Relaxed structures from a DFT study of the reaction O-H* + AlMe2(OiPr) → O-AlMe(OiPr)* + CH4 (first ligand exchange) on hydroxylated monoclinic ZrO2(001), with 7.5 bridging OH per nm²

They can include metastable forms and reference structures, such as a clean host or a free molecule. Learned potentials proposed many of the starting structures, and made any amorphous part.

A slab (AlC5H29O73Zr32), relaxed in r2SCAN+rVV10 with the first 36 atoms held:
140
Lattice="10.2553 0 0 0 10.4642 0 0 0 27.5" pbc="T T F"
H 3.344 1.965 6.001
H 8.471 1.965 6.001
H 3.344 7.197 6
H 8.47 7.197 6.002
O 3.894 1.322 6.456
O 9.021 1.323 6.457
O 3.893 6.554 6.456
O 9.021 6.554 6.457
H 0.603 0.282 6.557
H 5.73 0.278 6.562
H 0.602 5.511 6.561
H 5.73 5.51 6.561
O 4.349 3.903 6.783
O 9.478 3.904 6.783
O 4.349 9.136 6.783
O 9.477 9.136 6.783
O 1.222 0.825 7.076
O 6.349 0.824 7.077
O 1.222 6.057 7.077
O 6.349 6.056 7.077
Zr 3.026 5.014 7.702
Zr 8.153 5.014 7.702
Zr 3.026 10.246 7.702
Zr 8.154 10.246 7.702
Zr 5.121 2.435 7.93
Zr 10.249 2.435 7.93
Zr 5.122 7.667 7.93
Zr 10.249 7.667 7.93
O 1.74 3.493 8.247
O 6.868 3.492 8.246
O 1.74 8.725 8.247
O 6.868 8.724 8.246
O 3.649 1.244 9.036
O 8.777 1.244 9.037
O 3.649 6.476 9.036
O 8.777 6.476 9.037
O 4.07 3.924 9.334
O 9.197 3.924 9.333
O 4.075 9.158 9.335
O 9.195 9.159 9.341
O 5.99 1.639 9.849
O 5.986 6.873 9.844
O 0.851 1.651 9.855
O 0.857 6.88 9.851
Zr 2.498 2.798 10.235
Zr 7.629 2.798 10.241
Zr 2.499 8.036 10.236
Zr 7.619 8.038 10.242
Zr 4.771 0.218 10.681
Zr 9.883 0.224 10.682
Zr 4.754 5.454 10.669
Zr 9.886 5.452 10.67
O 1.319 4.29 10.978
O 6.438 4.279 10.986
O 1.326 9.541 10.964
O 6.452 9.523 11.006
O 3.192 1.335 11.629
O 3.186 6.567 11.624
O 8.311 6.571 11.622
O 8.303 1.336 11.66
O 3.656 3.874 11.914
O 8.787 3.868 11.906
O 3.668 9.106 11.908
O 8.79 9.117 11.927
O 0.386 0.903 12.584
O 5.529 0.917 12.589
O 0.379 6.128 12.572
O 5.531 6.153 12.552
Zr 7.228 5 12.849
Zr 2.082 4.986 12.867
Zr 2.093 10.217 12.864
Zr 7.239 10.233 12.913
Zr 4.322 2.412 13.304
Zr 9.466 2.413 13.332
Zr 4.354 7.649 13.297
Zr 9.481 7.668 13.303
O 0.938 8.706 13.598
O 0.873 3.535 13.668
O 5.986 3.564 13.685
O 6.045 8.752 13.664
O 2.745 1.285 14.217
O 2.776 6.514 14.209
O 7.901 6.539 14.208
O 7.873 1.31 14.319
O 3.198 3.97 14.496
O 8.33 4 14.459
O 3.235 9.204 14.48
O 8.39 9.251 14.534
O 5.038 1.776 15.317
O 10.174 1.802 15.335
O 5.078 6.975 15.303
O 10.2 7.014 15.313
Zr 1.701 2.792 15.62
Zr 6.796 2.812 15.556
Zr 1.737 7.983 15.564
Zr 6.859 7.98 15.578
Zr 3.784 0.207 15.842
Zr 3.808 5.434 15.849
Zr 8.944 5.448 15.822
Zr 8.972 0.245 15.987
O 0.593 9.714 16.172
O 5.639 4.441 16.436
O 0.556 4.49 16.378
O 5.597 9.62 16.364
H 6.293 5.117 16.741
H 1.172 10.31 16.687
H 6.214 10.285 16.741
O 2.451 1.314 16.781
H 1.175 5.106 16.819
O 7.521 6.435 16.755
O 2.47 6.532 16.776
O 7.309 1.252 16.894
O 8.177 3.766 16.901
O 8.12 9.005 16.975
O 2.976 3.876 17.08
O 2.925 9.112 17.068
H 3.524 3.223 17.522
H 3.48 8.474 17.525
H 8.085 3.674 17.858
H 8.066 8.859 17.922
O 9.406 0.702 18.147
H 1.153 0.392 18.486
H 0.026 8.642 18.536
Al 7.727 1.207 18.663
C 0.211 0.274 19.03
H 6.543 9.31 19.185
H 6.679 3.492 19.421
C 0.033 9.282 19.42
C 6.653 10.311 19.613
H 5.63 0.237 19.71
C 7.579 2.914 19.668
H 8.423 3.614 19.668
H 0.377 2.229 19.933
H 9.355 9.141 19.973
H 0.858 8.962 20.06
C 0.262 1.189 20.24
H 7.005 10.177 20.642
H 7.454 2.628 20.718
H 9.61 1.1 20.845
H 1.111 0.92 20.871

A slab (AlC5H29O73Zr32), relaxed in r2SCAN+rVV10 with the first 36 atoms held:
140
Lattice="10.2553 0 0 0 10.4642 0 0 0 27.5" pbc="T T F"
H 3.344 1.965 6.001
H 8.471 1.965 6.001
H 3.344 7.197 6
H 8.47 7.197 6.002
O 3.894 1.322 6.456
O 9.021 1.323 6.457
O 3.893 6.554 6.456
O 9.021 6.554 6.457
H 0.603 0.282 6.557
H 5.73 0.278 6.562
H 0.602 5.511 6.561
H 5.73 5.51 6.561
O 4.349 3.903 6.783
O 9.478 3.904 6.783
O 4.349 9.136 6.783
O 9.477 9.136 6.783
O 1.222 0.825 7.076
O 6.349 0.824 7.077
O 1.222 6.057 7.077
O 6.349 6.056 7.077
Zr 3.026 5.014 7.702
Zr 8.153 5.014 7.702
Zr 3.026 10.246 7.702
Zr 8.154 10.246 7.702
Zr 5.121 2.435 7.93
Zr 10.249 2.435 7.93
Zr 5.122 7.667 7.93
Zr 10.249 7.667 7.93
O 1.74 3.493 8.247
O 6.868 3.492 8.246
O 1.74 8.725 8.247
O 6.868 8.724 8.246
O 3.649 1.244 9.036
O 8.777 1.244 9.037
O 3.649 6.476 9.036
O 8.777 6.476 9.037
O 4.069 3.924 9.333
O 9.198 3.924 9.334
O 4.067 9.159 9.341
O 9.203 9.158 9.335
O 0.863 1.639 9.849
O 0.859 6.874 9.844
O 5.978 1.652 9.856
O 5.984 6.881 9.851
Zr 2.501 2.798 10.241
Zr 7.626 2.797 10.235
Zr 2.492 8.038 10.242
Zr 7.626 8.036 10.237
Zr 4.755 0.224 10.681
Zr 9.898 0.217 10.681
Zr 4.759 5.452 10.671
Zr 9.882 5.454 10.67
O 1.311 4.28 10.986
O 6.446 4.289 10.979
O 1.324 9.523 11.006
O 6.453 9.541 10.965
O 8.32 1.335 11.629
O 3.184 6.571 11.621
O 8.313 6.568 11.624
O 3.176 1.336 11.66
O 3.66 3.868 11.907
O 8.783 3.874 11.914
O 3.663 9.117 11.927
O 8.796 9.106 11.908
O 0.402 0.918 12.589
O 5.514 0.903 12.584
O 5.507 6.129 12.571
O 0.404 6.154 12.551
Zr 2.1 5 12.85
Zr 7.21 4.986 12.867
Zr 2.111 10.233 12.912
Zr 7.22 10.217 12.864
Zr 4.339 2.413 13.332
Zr 9.449 2.412 13.304
Zr 9.482 7.649 13.298
Zr 4.353 7.668 13.303
O 6.065 8.706 13.599
O 6.001 3.535 13.669
O 0.859 3.563 13.683
O 0.919 8.752 13.664
O 7.873 1.285 14.218
O 2.774 6.538 14.208
O 7.904 6.514 14.209
O 2.745 1.31 14.32
O 3.202 4 14.46
O 8.327 3.97 14.496
O 8.363 9.203 14.481
O 3.263 9.251 14.534
O 5.048 1.802 15.335
O 10.165 1.775 15.316
O 5.073 7.013 15.314
O 10.206 6.976 15.303
Zr 1.668 2.811 15.557
Zr 6.83 2.791 15.621
Zr 1.732 7.98 15.578
Zr 6.865 7.982 15.565
Zr 8.913 0.207 15.842
Zr 3.817 5.446 15.823
Zr 8.936 5.434 15.849
Zr 3.846 0.245 15.986
O 5.721 9.713 16.174
O 0.512 4.441 16.434
O 5.684 4.488 16.381
O 0.471 9.62 16.365
H 1.166 5.117 16.739
H 1.089 10.29 16.731
H 6.3 10.308 16.691
O 7.58 1.314 16.783
H 6.303 5.104 16.823
O 2.393 6.434 16.755
O 7.598 6.531 16.777
O 2.178 1.247 16.892
O 3.05 3.763 16.902
O 2.997 9.002 16.973
O 8.106 3.876 17.08
O 8.054 9.111 17.069
H 8.655 3.222 17.52
H 8.609 8.472 17.524
H 2.959 3.672 17.859
H 2.946 8.851 17.919
O 4.276 0.706 18.146
H 6.277 0.399 18.493
H 5.154 8.649 18.553
Al 2.594 1.2 18.662
C 5.334 0.284 19.034
H 1.544 9.256 19.27
H 1.529 3.489 19.393
C 5.154 9.294 19.433
H 0.48 0.134 19.593
C 1.535 10.294 19.616
C 2.42 2.908 19.663
H 3.267 3.605 19.68
H 5.5 2.244 19.925
H 4.217 9.157 19.98
H 5.973 8.979 20.081
C 5.38 1.206 20.238
H 2.27 2.625 20.71
H 1.806 10.272 20.678
H 4.468 1.124 20.837
H 6.222 0.939 20.879

A slab (AlC5H29O73Zr32), relaxed in r2SCAN+rVV10 with the first 36 atoms held:
140
Lattice="10.2553 0 0 0 10.4642 0 0 0 27.5" pbc="T T F"
H 3.344 1.965 6.001
H 8.471 1.965 6.001
H 3.344 7.197 6
H 8.47 7.197 6.002
O 3.894 1.322 6.456
O 9.021 1.323 6.457
O 3.893 6.554 6.456
O 9.021 6.554 6.457
H 0.603 0.282 6.557
H 5.73 0.278 6.562
H 0.602 5.511 6.561
H 5.73 5.51 6.561
O 4.349 3.903 6.783
O 9.478 3.904 6.783
O 4.349 9.136 6.783
O 9.477 9.136 6.783
O 1.222 0.825 7.076
O 6.349 0.824 7.077
O 1.222 6.057 7.077
O 6.349 6.056 7.077
Zr 3.026 5.014 7.702
Zr 8.153 5.014 7.702
Zr 3.026 10.246 7.702
Zr 8.154 10.246 7.702
Zr 5.121 2.435 7.93
Zr 10.249 2.435 7.93
Zr 5.122 7.667 7.93
Zr 10.249 7.667 7.93
O 1.74 3.493 8.247
O 6.868 3.492 8.246
O 1.74 8.725 8.247
O 6.868 8.724 8.246
O 3.649 1.244 9.036
O 8.777 1.244 9.037
O 3.649 6.476 9.036
O 8.777 6.476 9.037
O 4.076 3.926 9.334
O 9.194 3.927 9.343
O 4.07 9.156 9.333
O 9.197 9.156 9.333
O 0.858 1.646 9.85
O 5.984 1.644 9.845
O 5.989 6.873 9.85
O 0.851 6.881 9.854
Zr 2.499 2.804 10.236
Zr 7.618 2.806 10.244
Zr 2.498 8.03 10.234
Zr 7.629 8.031 10.242
Zr 4.754 0.222 10.669
Zr 9.886 0.221 10.67
Zr 4.773 5.449 10.68
Zr 9.881 5.457 10.683
O 1.321 4.304 10.967
O 6.455 4.294 11.005
O 1.316 9.52 10.981
O 6.441 9.515 10.982
O 3.185 1.335 11.624
O 8.311 1.338 11.622
O 3.193 6.566 11.625
O 8.302 6.568 11.661
O 3.669 3.872 11.905
O 8.79 3.886 11.935
O 3.653 9.108 11.911
O 8.788 9.098 11.908
O 0.38 0.901 12.571
O 5.53 0.919 12.552
O 0.387 6.138 12.582
O 5.528 6.146 12.59
Zr 7.23 10.235 12.847
Zr 2.091 4.984 12.861
Zr 7.241 5.002 12.919
Zr 2.08 10.218 12.868
Zr 4.354 2.416 13.296
Zr 9.482 2.437 13.309
Zr 4.319 7.644 13.297
Zr 9.465 7.642 13.336
O 0.93 3.485 13.612
O 6.054 3.512 13.658
O 0.869 8.768 13.675
O 5.988 8.795 13.673
O 2.774 1.284 14.208
O 7.902 1.308 14.209
O 2.741 6.518 14.208
O 7.878 6.543 14.321
O 3.233 3.97 14.471
O 3.197 9.203 14.492
O 8.33 9.234 14.46
O 8.396 4.026 14.554
O 5.076 1.745 15.304
O 10.2 1.779 15.316
O 5.03 7.015 15.302
O 10.172 7.028 15.349
Zr 6.79 8.048 15.543
Zr 6.861 2.746 15.58
Zr 1.734 2.754 15.57
Zr 1.701 8.021 15.619
Zr 3.804 0.203 15.846
Zr 8.945 0.211 15.826
Zr 3.789 5.437 15.826
Zr 8.974 5.473 16.017
O 0.595 4.483 16.209
O 5.6 4.389 16.341
O 0.555 9.717 16.384
O 5.635 9.674 16.429
H 1.17 5.09 16.719
H 6.215 5.071 16.695
H 6.29 10.352 16.731
O 7.517 1.193 16.755
O 2.465 1.297 16.775
O 2.455 6.535 16.768
H 1.174 10.334 16.825
O 7.269 6.475 16.866
O 8.171 8.988 16.903
O 8.113 3.766 16.99
O 2.954 3.87 17.053
O 2.976 9.103 17.076
H 3.52 3.235 17.499
H 3.534 8.456 17.516
H 8.001 3.67 17.939
H 8.056 8.914 17.859
O 9.31 5.94 18.221
Al 7.609 6.432 18.643
H 1.264 4.223 18.7
H 1.605 6.749 18.824
H 6.418 4.055 19.113
H 9.964 3.533 19.199
C 0.451 4.302 19.422
C 10.088 5.686 19.42
H 6.589 8.718 19.424
C 6.504 5.058 19.54
H 5.474 5.44 19.582
C 0.856 6.786 19.615
H 0.375 7.765 19.6
C 7.473 8.119 19.679
H 8.33 8.803 19.693
H 9.373 5.728 20.26
H 0.864 4.096 20.412
H 6.803 4.932 20.587
H 1.356 6.663 20.578
H 7.328 7.829 20.726

A slab (AlC5H29O73Zr32), relaxed in r2SCAN+rVV10 with the first 36 atoms held:
140
Lattice="10.2553 0 0 0 10.4642 0 0 0 27.5" pbc="T T F"
H 3.344 1.965 6.001
H 8.471 1.965 6.001
H 3.344 7.197 6
H 8.47 7.197 6.002
O 3.894 1.322 6.456
O 9.021 1.323 6.457
O 3.894 6.554 6.456
O 9.021 6.554 6.456
H 0.603 0.282 6.557
H 5.73 0.278 6.562
H 0.602 5.511 6.561
H 5.73 5.51 6.561
O 4.349 3.903 6.783
O 9.478 3.904 6.783
O 4.349 9.136 6.783
O 9.477 9.136 6.783
O 1.222 0.825 7.076
O 6.349 0.824 7.078
O 1.222 6.057 7.077
O 6.349 6.056 7.077
Zr 3.026 5.014 7.702
Zr 8.153 5.014 7.702
Zr 3.026 10.246 7.702
Zr 8.154 10.246 7.702
Zr 5.121 2.435 7.93
Zr 10.249 2.435 7.93
Zr 5.122 7.667 7.93
Zr 10.249 7.667 7.93
O 1.74 3.493 8.247
O 6.868 3.492 8.246
O 1.74 8.725 8.247
O 6.868 8.724 8.246
O 3.649 1.244 9.036
O 8.777 1.244 9.037
O 3.649 6.476 9.036
O 8.777 6.476 9.036
O 4.071 3.924 9.334
O 9.196 3.924 9.333
O 4.076 9.158 9.335
O 9.195 9.159 9.341
O 5.99 1.639 9.85
O 5.986 6.873 9.844
O 0.851 1.651 9.855
O 0.857 6.881 9.851
Zr 2.498 2.797 10.235
Zr 7.629 2.798 10.241
Zr 2.499 8.036 10.236
Zr 7.62 8.037 10.242
Zr 4.771 0.217 10.68
Zr 9.883 0.223 10.682
Zr 4.754 5.454 10.669
Zr 9.887 5.452 10.67
O 1.319 4.289 10.978
O 6.439 4.279 10.986
O 1.326 9.541 10.965
O 6.452 9.522 11.006
O 3.193 1.334 11.629
O 3.186 6.567 11.624
O 8.312 6.57 11.621
O 8.304 1.336 11.66
O 3.656 3.873 11.914
O 8.788 3.868 11.907
O 3.669 9.106 11.909
O 8.79 9.116 11.927
O 0.387 0.903 12.584
O 5.53 0.917 12.589
O 0.38 6.128 12.571
O 5.532 6.153 12.552
Zr 7.228 4.999 12.85
Zr 2.082 4.986 12.867
Zr 2.093 10.216 12.864
Zr 7.239 10.232 12.913
Zr 4.322 2.411 13.303
Zr 9.466 2.413 13.331
Zr 4.354 7.648 13.298
Zr 9.481 7.667 13.303
O 0.938 8.706 13.599
O 0.873 3.535 13.669
O 5.986 3.563 13.684
O 6.046 8.752 13.665
O 2.746 1.285 14.217
O 2.776 6.514 14.209
O 7.901 6.539 14.208
O 7.874 1.31 14.319
O 3.199 3.97 14.496
O 8.33 4 14.46
O 3.235 9.203 14.481
O 8.392 9.25 14.534
O 5.039 1.775 15.317
O 10.175 1.802 15.336
O 5.077 6.976 15.304
O 10.201 7.012 15.313
Zr 1.701 2.792 15.621
Zr 6.796 2.812 15.556
Zr 1.738 7.982 15.564
Zr 6.86 7.98 15.579
Zr 3.785 0.207 15.842
Zr 3.808 5.434 15.849
Zr 8.945 5.447 15.822
Zr 8.973 0.244 15.985
O 0.594 9.713 16.173
O 5.64 4.441 16.435
O 0.557 4.49 16.38
O 5.597 9.62 16.366
H 6.294 5.118 16.738
H 1.172 10.308 16.689
H 6.215 10.288 16.736
O 2.453 1.315 16.782
H 1.176 5.108 16.818
O 7.52 6.433 16.755
O 2.469 6.53 16.776
O 7.31 1.248 16.893
O 8.176 3.765 16.902
O 8.121 9.004 16.975
O 2.977 3.877 17.081
O 2.925 9.111 17.068
H 3.527 3.223 17.521
H 3.481 8.474 17.526
H 8.081 3.677 17.859
H 8.053 8.873 17.923
O 9.407 0.701 18.148
H 1.153 0.388 18.486
H 0.013 8.642 18.551
Al 7.727 1.203 18.661
C 0.212 0.276 19.032
H 6.592 9.283 19.225
H 6.675 3.489 19.412
C 0.031 9.287 19.431
C 6.654 10.304 19.612
H 5.616 0.199 19.65
C 7.57 2.908 19.668
H 8.418 3.604 19.673
H 0.385 2.236 19.922
H 9.357 9.152 19.992
H 0.86 8.967 20.065
C 0.267 1.198 20.236
H 7.436 2.625 20.718
H 6.968 10.225 20.659
H 9.614 1.116 20.841
H 1.115 0.93 20.869

A slab (AlC4H25O73Zr32), relaxed in r2SCAN+rVV10 with the first 36 atoms held:
135
Lattice="10.2553 0 0 0 10.4642 0 0 0 27.5" pbc="T T F"
H 3.344 1.965 6.001
H 8.471 1.965 6.001
H 3.344 7.197 6
H 8.47 7.197 6.002
O 3.894 1.322 6.456
O 9.021 1.323 6.457
O 3.893 6.554 6.456
O 9.021 6.554 6.457
H 0.603 0.282 6.557
H 5.73 0.278 6.562
H 0.602 5.511 6.561
H 5.73 5.51 6.561
O 4.349 3.903 6.783
O 9.478 3.904 6.783
O 4.349 9.136 6.783
O 9.477 9.136 6.783
O 1.222 0.825 7.076
O 6.349 0.824 7.077
O 1.222 6.057 7.077
O 6.349 6.056 7.077
Zr 3.026 5.014 7.702
Zr 8.153 5.014 7.702
Zr 3.026 10.246 7.702
Zr 8.154 10.246 7.702
Zr 5.121 2.435 7.93
Zr 10.249 2.435 7.93
Zr 5.122 7.667 7.93
Zr 10.249 7.667 7.93
O 1.74 3.493 8.247
O 6.868 3.492 8.246
O 1.74 8.725 8.247
O 6.868 8.724 8.246
O 3.649 1.244 9.036
O 8.777 1.244 9.037
O 3.649 6.476 9.036
O 8.777 6.476 9.037
O 4.072 3.926 9.342
O 9.194 3.924 9.343
O 4.068 9.156 9.336
O 9.197 9.155 9.334
O 0.865 1.635 9.836
O 5.987 1.642 9.843
O 0.863 6.866 9.836
O 5.988 6.872 9.853
Zr 2.497 2.799 10.238
Zr 7.617 2.808 10.247
Zr 2.495 8.029 10.235
Zr 7.627 8.033 10.24
Zr 4.757 0.224 10.669
Zr 9.884 0.226 10.672
Zr 4.77 5.451 10.688
Zr 9.885 5.457 10.673
O 1.313 4.283 10.99
O 6.446 4.286 11.012
O 1.304 9.505 10.994
O 6.436 9.512 10.989
O 3.189 1.337 11.62
O 8.311 1.342 11.628
O 3.191 6.572 11.635
O 8.315 6.566 11.635
O 3.66 3.877 11.929
O 8.791 3.889 11.939
O 3.654 9.115 11.914
O 8.783 9.109 11.912
O 0.402 0.938 12.546
O 0.419 6.172 12.543
O 5.532 0.926 12.557
O 5.522 6.148 12.599
Zr 2.087 4.988 12.867
Zr 7.244 5.002 12.924
Zr 2.085 10.235 12.866
Zr 7.219 10.219 12.868
Zr 4.364 2.416 13.311
Zr 9.462 2.425 13.314
Zr 9.461 7.634 13.311
Zr 4.335 7.666 13.299
O 0.894 3.538 13.667
O 6.026 3.548 13.694
O 0.856 8.811 13.71
O 5.988 8.785 13.68
O 2.791 1.284 14.206
O 7.885 1.295 14.218
O 2.75 6.53 14.244
O 7.901 6.542 14.241
O 3.232 3.979 14.514
O 3.193 9.213 14.493
O 8.327 9.209 14.482
O 8.374 3.985 14.562
O 10.225 1.692 15.27
O 5.086 1.759 15.326
O 5.016 7.029 15.339
O 10.225 6.973 15.264
Zr 1.676 2.775 15.59
Zr 6.867 2.785 15.615
Zr 1.686 8.026 15.573
Zr 6.839 7.994 15.602
Zr 3.807 0.226 15.85
Zr 8.924 0.201 15.835
Zr 3.839 5.441 15.804
Zr 8.999 5.457 16.044
O 0.548 4.285 16.427
O 5.62 4.456 16.377
O 0.508 9.643 16.431
O 5.634 9.659 16.431
H 6.259 5.114 16.748
O 2.481 1.329 16.786
O 7.6 1.284 16.78
O 7.422 6.472 16.755
O 2.374 6.44 16.853
H 1.128 10.227 16.907
H 6.26 10.258 16.881
O 2.951 9.068 17.044
O 8.112 9.07 17.044
O 8.023 3.845 17.136
O 2.927 3.956 17.113
H 3.514 8.473 17.545
H 8.725 8.47 17.479
H 8.538 3.193 17.618
H 3.399 3.361 17.702
Al 1.37 5.203 17.779
O 9.983 6.073 17.928
H 8.452 7.178 18.691
H 0.326 8.468 18.91
C 9.357 6.69 19.067
C 1.938 4.706 19.602
H 8.184 4.963 19.56
H 3.027 4.798 19.685
C 0.022 7.74 19.667
H 1.716 3.646 19.781
C 8.876 5.644 20.058
H 0.924 7.289 20.082
H 1.516 5.253 20.444
H 9.702 5.068 20.472
H 9.764 8.276 20.468
H 8.347 6.128 20.882

A slab (AlC4H25O73Zr32), relaxed in r2SCAN+rVV10 with the first 36 atoms held:
135
Lattice="10.2553 0 0 0 10.4642 0 0 0 27.5" pbc="T T F"
H 3.344 1.965 6.001
H 8.471 1.965 6.001
H 3.344 7.197 6
H 8.47 7.197 6.002
O 3.894 1.322 6.456
O 9.021 1.323 6.457
O 3.893 6.554 6.456
O 9.021 6.554 6.457
H 0.603 0.282 6.557
H 5.73 0.278 6.562
H 0.602 5.511 6.561
H 5.73 5.51 6.561
O 4.349 3.903 6.783
O 9.478 3.904 6.783
O 4.349 9.136 6.783
O 9.477 9.136 6.783
O 1.222 0.825 7.076
O 6.349 0.824 7.077
O 1.222 6.057 7.077
O 6.349 6.056 7.077
Zr 3.026 5.014 7.702
Zr 8.153 5.014 7.702
Zr 3.026 10.246 7.702
Zr 8.154 10.246 7.702
Zr 5.121 2.435 7.93
Zr 10.249 2.435 7.93
Zr 5.122 7.667 7.93
Zr 10.249 7.667 7.93
O 1.74 3.493 8.247
O 6.868 3.492 8.246
O 1.74 8.725 8.247
O 6.868 8.724 8.246
O 3.649 1.244 9.036
O 8.777 1.244 9.037
O 3.649 6.476 9.036
O 8.777 6.476 9.037
O 4.072 3.925 9.343
O 9.194 3.923 9.345
O 4.067 9.157 9.335
O 9.198 9.155 9.334
O 0.865 1.634 9.836
O 5.987 1.644 9.844
O 0.863 6.865 9.835
O 5.987 6.873 9.853
Zr 2.498 2.799 10.239
Zr 7.616 2.808 10.249
Zr 2.494 8.029 10.234
Zr 7.627 8.034 10.24
Zr 4.756 0.224 10.669
Zr 9.884 0.226 10.672
Zr 4.772 5.45 10.688
Zr 9.885 5.457 10.673
O 1.312 4.28 10.992
O 6.448 4.287 11.014
O 1.301 9.504 10.996
O 6.437 9.515 10.986
O 3.188 1.336 11.621
O 8.31 1.342 11.629
O 3.191 6.572 11.633
O 8.317 6.566 11.631
O 3.661 3.877 11.929
O 8.791 3.889 11.946
O 3.651 9.117 11.912
O 8.783 9.108 11.911
O 0.401 0.94 12.547
O 0.42 6.172 12.543
O 5.532 0.927 12.556
O 5.52 6.146 12.6
Zr 2.085 4.986 12.867
Zr 7.246 5.005 12.929
Zr 2.084 10.235 12.868
Zr 7.221 10.223 12.865
Zr 4.367 2.417 13.312
Zr 9.461 2.426 13.319
Zr 9.462 7.633 13.309
Zr 4.33 7.665 13.294
O 0.892 3.538 13.671
O 6.032 3.546 13.696
O 0.855 8.811 13.716
O 5.986 8.786 13.671
O 2.792 1.284 14.206
O 7.885 1.299 14.222
O 2.745 6.528 14.24
O 7.903 6.552 14.228
O 3.231 3.975 14.512
O 3.193 9.212 14.491
O 8.327 9.215 14.475
O 8.376 3.997 14.58
O 10.225 1.687 15.273
O 5.091 1.759 15.327
O 5.009 7.032 15.329
O 10.222 6.971 15.279
Zr 1.673 2.773 15.591
Zr 6.872 2.785 15.621
Zr 1.686 8.026 15.576
Zr 6.833 7.994 15.582
Zr 3.808 0.226 15.848
Zr 8.927 0.192 15.838
Zr 3.843 5.439 15.796
Zr 8.998 5.461 16.077
O 0.545 4.28 16.438
O 5.617 4.453 16.374
O 0.512 9.642 16.432
O 5.636 9.658 16.425
H 6.258 5.125 16.725
O 7.392 6.455 16.722
O 2.488 1.333 16.787
O 7.603 1.273 16.786
O 2.383 6.439 16.848
H 1.128 10.212 16.929
H 6.262 10.26 16.873
O 8.118 9.036 17.032
O 2.956 9.068 17.044
O 2.923 3.958 17.111
O 8.02 3.842 17.156
H 8.723 8.398 17.427
H 3.533 8.472 17.528
H 8.531 3.187 17.638
H 3.398 3.359 17.692
Al 1.388 5.197 17.773
O 9.997 6.091 17.976
H 7.659 7.419 18.998
H 9.933 8.669 18.98
H 7.656 5.673 19.256
C 9.635 6.539 19.306
H 1.147 7.789 19.407
C 8.138 6.607 19.543
C 1.908 4.77 19.634
C 0.074 7.859 19.597
H 2.928 4.38 19.695
H 10.028 5.79 19.997
H 1.264 4 20.077
H 1.87 5.62 20.321
H 7.976 6.77 20.612
H 10.185 8.139 20.643

A slab (AlC4H25O73Zr32), relaxed in r2SCAN+rVV10 with the first 36 atoms held:
135
Lattice="10.2553 0 0 0 10.4642 0 0 0 27.5" pbc="T T F"
H 3.344 1.965 6.001
H 8.471 1.965 6.001
H 3.344 7.197 6
H 8.47 7.197 6.002
O 3.894 1.322 6.456
O 9.021 1.323 6.457
O 3.893 6.554 6.456
O 9.021 6.554 6.457
H 0.603 0.282 6.557
H 5.73 0.278 6.562
H 0.602 5.511 6.561
H 5.73 5.51 6.561
O 4.349 3.903 6.783
O 9.478 3.904 6.783
O 4.349 9.136 6.783
O 9.477 9.136 6.783
O 1.222 0.825 7.076
O 6.349 0.824 7.077
O 1.222 6.057 7.077
O 6.349 6.056 7.077
Zr 3.026 5.014 7.702
Zr 8.153 5.014 7.702
Zr 3.026 10.246 7.702
Zr 8.154 10.246 7.702
Zr 5.121 2.435 7.93
Zr 10.249 2.435 7.93
Zr 5.122 7.667 7.93
Zr 10.249 7.667 7.93
O 1.74 3.493 8.247
O 6.868 3.492 8.246
O 1.74 8.725 8.247
O 6.868 8.724 8.246
O 3.649 1.244 9.036
O 8.777 1.244 9.037
O 3.649 6.476 9.036
O 8.777 6.476 9.037
O 4.072 3.925 9.342
O 9.194 3.924 9.344
O 4.068 9.157 9.335
O 9.197 9.154 9.335
O 0.866 1.634 9.835
O 5.987 1.643 9.842
O 0.863 6.865 9.834
O 5.988 6.872 9.853
Zr 2.498 2.798 10.238
Zr 7.616 2.809 10.248
Zr 2.495 8.028 10.233
Zr 7.626 8.034 10.241
Zr 4.757 0.225 10.668
Zr 9.884 0.227 10.671
Zr 4.772 5.45 10.689
Zr 9.884 5.458 10.673
O 1.314 4.283 10.987
O 6.447 4.285 11.016
O 1.301 9.502 10.995
O 6.438 9.516 10.986
O 3.19 1.336 11.619
O 8.31 1.343 11.63
O 3.192 6.572 11.634
O 8.315 6.568 11.637
O 3.662 3.877 11.928
O 8.79 3.891 11.944
O 3.652 9.117 11.911
O 8.783 9.11 11.916
O 0.402 0.938 12.541
O 0.421 6.174 12.541
O 5.536 0.93 12.555
O 5.524 6.148 12.598
Zr 2.085 4.985 12.864
Zr 7.248 5.004 12.932
Zr 2.081 10.232 12.865
Zr 7.221 10.222 12.868
Zr 4.371 2.418 13.313
Zr 9.457 2.422 13.314
Zr 9.463 7.633 13.313
Zr 4.331 7.665 13.292
O 0.892 3.532 13.657
O 6.026 3.557 13.703
O 0.856 8.811 13.717
O 5.986 8.787 13.668
O 2.792 1.283 14.201
O 7.881 1.295 14.224
O 2.748 6.527 14.242
O 7.902 6.545 14.248
O 3.227 3.972 14.507
O 3.192 9.207 14.492
O 8.327 9.211 14.489
O 8.38 3.994 14.578
O 10.232 1.669 15.251
O 5.089 1.764 15.331
O 5.017 7.024 15.324
O 10.232 6.969 15.259
Zr 1.669 2.766 15.575
Zr 6.878 2.797 15.629
Zr 1.693 8.01 15.576
Zr 6.829 7.996 15.582
Zr 3.792 0.234 15.843
Zr 8.925 0.199 15.845
Zr 3.855 5.43 15.792
Zr 9.008 5.478 16.077
O 0.531 4.254 16.415
O 5.632 4.46 16.391
O 0.498 9.624 16.444
O 5.582 9.641 16.419
O 2.471 1.333 16.787
O 7.638 1.325 16.791
H 6.265 5.105 16.788
O 7.44 6.511 16.774
O 2.406 6.403 16.858
H 1.114 10.195 16.937
H 6.219 10.187 16.912
O 8.009 9.112 17.028
O 2.945 3.95 17.107
O 2.94 9.061 17.05
O 8.024 3.881 17.162
H 3.576 8.476 17.468
H 8.534 3.23 17.652
H 3.384 3.324 17.689
H 8.352 8.528 17.708
Al 1.403 5.109 17.763
O 10.112 6.108 17.923
H 9.712 8.07 18.29
C 9.884 7.156 18.872
H 7.812 6.602 19.12
H 1.731 7.662 19.089
H 1.775 3.247 19.477
C 1.659 4.335 19.561
C 8.683 6.822 19.738
C 0.856 7.479 19.716
H 2.566 4.694 20.062
H 0.83 4.506 20.251
H 8.907 5.942 20.345
H 0.66 8.395 20.276
H 1.082 6.687 20.427
H 8.451 7.652 20.409
